Relaxed structures: NaTa0.25Sb0.75O3/AgNbO3 on NdGaO3(001)

Each layer is strained to the substrate's lattice, and an alloy is one ordered cell. In a superlattice, the layers' middles were held while the interfaces relaxed.

Bulk NaTa0.25Sb0.75O3, strained in its (001) plane, started from a⁻a⁻c⁺ tilts (NaTa0.25Sb0.75O3), relaxed in r2SCAN:
{"group": "P-1", "cell": {"a": 5.47, "b": 5.47, "c": 7.69, "alpha": 90.02, "beta": 90.09, "gamma": 90.0}, "sites": [["Na", "2i", 0.0315, 0.5045, 0.2491], ["Na", "2i", 0.4692, 0.0075, 0.7504], ["O", "2i", 0.0146, 0.9246, 0.7492], ["O", "2i", 0.2081, 0.2938, 0.5451], ["O", "2i", 0.2141, 0.2874, 0.9614], ["O", "2i", 0.2865, 0.7863, 0.0378], ["O", "2i", 0.2925, 0.7935, 0.4569], ["O", "2i", 0.4786, 0.4144, 0.2504], ["Sb", "1b", 0, 0, 0.5], ["Sb", "1e", 0.5, 0.5, 0], ["Sb", "1h", 0.5, 0.5, 0.5], ["Ta", "1a", 0, 0, 0]]}

Bulk NaTa0.25Sb0.75O3, strained in its (001) plane, started from a⁻a⁻c⁻ tilts (NaTa0.25Sb0.75O3), relaxed in r2SCAN:
{"group": "P-1", "cell": {"a": 5.47, "b": 5.47, "c": 7.69, "alpha": 90.02, "beta": 90.09, "gamma": 90.0}, "sites": [["Na", "2i", 0.0315, 0.5045, 0.2491], ["Na", "2i", 0.4692, 0.0076, 0.7504], ["O", "2i", 0.0146, 0.9246, 0.7492], ["O", "2i", 0.2081, 0.2937, 0.5452], ["O", "2i", 0.2141, 0.2874, 0.9613], ["O", "2i", 0.2865, 0.7863, 0.0378], ["O", "2i", 0.2925, 0.7934, 0.4568], ["O", "2i", 0.4786, 0.4144, 0.2504], ["Sb", "1b", 0, 0, 0.5], ["Sb", "1e", 0.5, 0.5, 0], ["Sb", "1h", 0.5, 0.5, 0.5], ["Ta", "1a", 0, 0, 0]]}

A superlattice of the two layers (11 Ag, 13 Na, 11 Nb, 72 O, 10 Sb and 3 Ta atoms), relaxed in r2SCAN:
120
Lattice="5.47 0 0 0 5.47 0 -0.0091 0.0382 46.8484" pbc="T T T"
Nb 0.006 0.006 0.022
Sb 2.733 2.736 0.015
O 4.34 3.853 0.247
O 3.854 1.123 0.252
O 0.296 0.061 1.996
Ag 5.435 2.629 1.987
O 2.413 2.813 1.979
Ag 2.757 5.379 1.995
O 3.866 1.136 3.779
O 4.353 3.867 3.783
Nb 2.708 2.621 3.97
Nb 0.039 5.355 3.976
O 1.092 1.643 4.181
O 1.656 4.38 4.182
Ag 2.775 0.021 5.97
O 2.978 2.675 5.952
Ag 5.434 2.755 5.968
O 5.227 5.413 5.964
O 1.1 1.633 7.772
O 1.635 4.368 7.772
Nb 2.735 2.735 7.947
Nb 0 5.47 7.947
O 3.835 1.102 8.123
O 4.37 3.837 8.123
O 0.238 0.058 9.934
Ag 0.003 2.682 9.934
O 2.497 2.793 9.934
Ag 2.732 5.417 9.934
O 3.835 1.102 11.745
O 4.37 3.837 11.745
Nb 2.735 2.735 11.921
Nb 0 5.47 11.921
O 1.1 1.633 12.096
O 1.635 4.368 12.096
Ag 2.738 0.053 13.908
O 2.973 2.677 13.908
Ag -0.003 2.788 13.908
O 5.232 5.412 13.908
O 1.081 1.651 15.698
O 1.653 4.384 15.71
Nb 2.703 2.631 15.891
Nb 0.022 5.364 15.898
O 3.848 1.124 16.078
O 4.352 3.858 16.088
O 0.265 0.085 17.872
Ag 0.001 2.661 17.877
O 2.459 2.79 17.885
Ag 2.726 5.414 17.877
O 4.378 3.83 19.619
O 3.81 1.08 19.682
Nb 5.424 0.11 19.861
Nb 2.747 2.859 19.859
O 1.153 1.568 20.106
O 1.615 4.34 20.095
Na 2.704 0.192 21.81
O 3.09 2.683 21.827
Ag 0.035 2.849 21.826
O 5.13 5.385 21.82
O 1.177 1.575 23.495
O 1.62 4.344 23.516
Sb 2.744 2.745 23.779
Ta 0.004 5.46 23.77
O 3.902 1.173 24.038
O 4.308 3.913 24.094
O 0.405 0.096 25.706
Na 5.436 2.563 25.705
O 2.274 2.844 25.703
Na 2.756 5.313 25.686
O 3.861 1.144 27.278
O 4.343 3.875 27.292
Sb 2.736 2.744 27.624
Sb -0.001 5.479 27.621
O 1.128 1.611 27.956
O 1.609 4.343 27.963
O 3.201 2.631 29.543
Na 0.039 2.915 29.549
O 5.057 5.401 29.538
Na 2.708 0.183 29.551
O 1.165 1.581 31.177
O 1.569 4.313 31.171
Sb 2.731 2.75 31.468
Ta -0.004 5.485 31.468
O 3.894 1.186 31.765
O 4.297 3.918 31.758
O 0.408 0.097 33.397
Na 5.425 2.584 33.387
O 2.263 2.87 33.394
Na 2.755 5.315 33.383
O 3.858 1.158 34.966
O 4.336 3.89 34.981
Sb 2.73 2.756 35.313
Sb -0.005 5.491 35.313
O 1.125 1.621 35.645
O 1.602 4.353 35.66
Na 2.705 0.196 37.243
O 3.198 2.642 37.232
Na 0.036 2.927 37.239
O 5.052 5.414 37.229
O 1.162 1.594 38.871
O 1.567 4.326 38.864
Sb 2.729 2.762 39.159
Ta -0.007 5.497 39.16
O 4.296 3.929 39.449
O 3.89 1.197 39.456
O 0.4 0.109 41.091
Na 5.423 2.599 41.084
O 2.264 2.883 41.087
Na 2.751 5.329 41.078
O 3.85 1.167 42.669
O 4.336 3.899 42.688
Sb -0.007 0.035 43.01
Sb 2.724 2.769 43.008
O 1.113 1.643 43.334
O 1.605 4.373 43.351
Na 2.713 0.202 44.945
O 3.175 2.653 44.931
Na 0.02 2.943 44.942
O 5.071 5.432 44.931
O 1.154 1.602 46.58
O 1.566 4.333 46.573
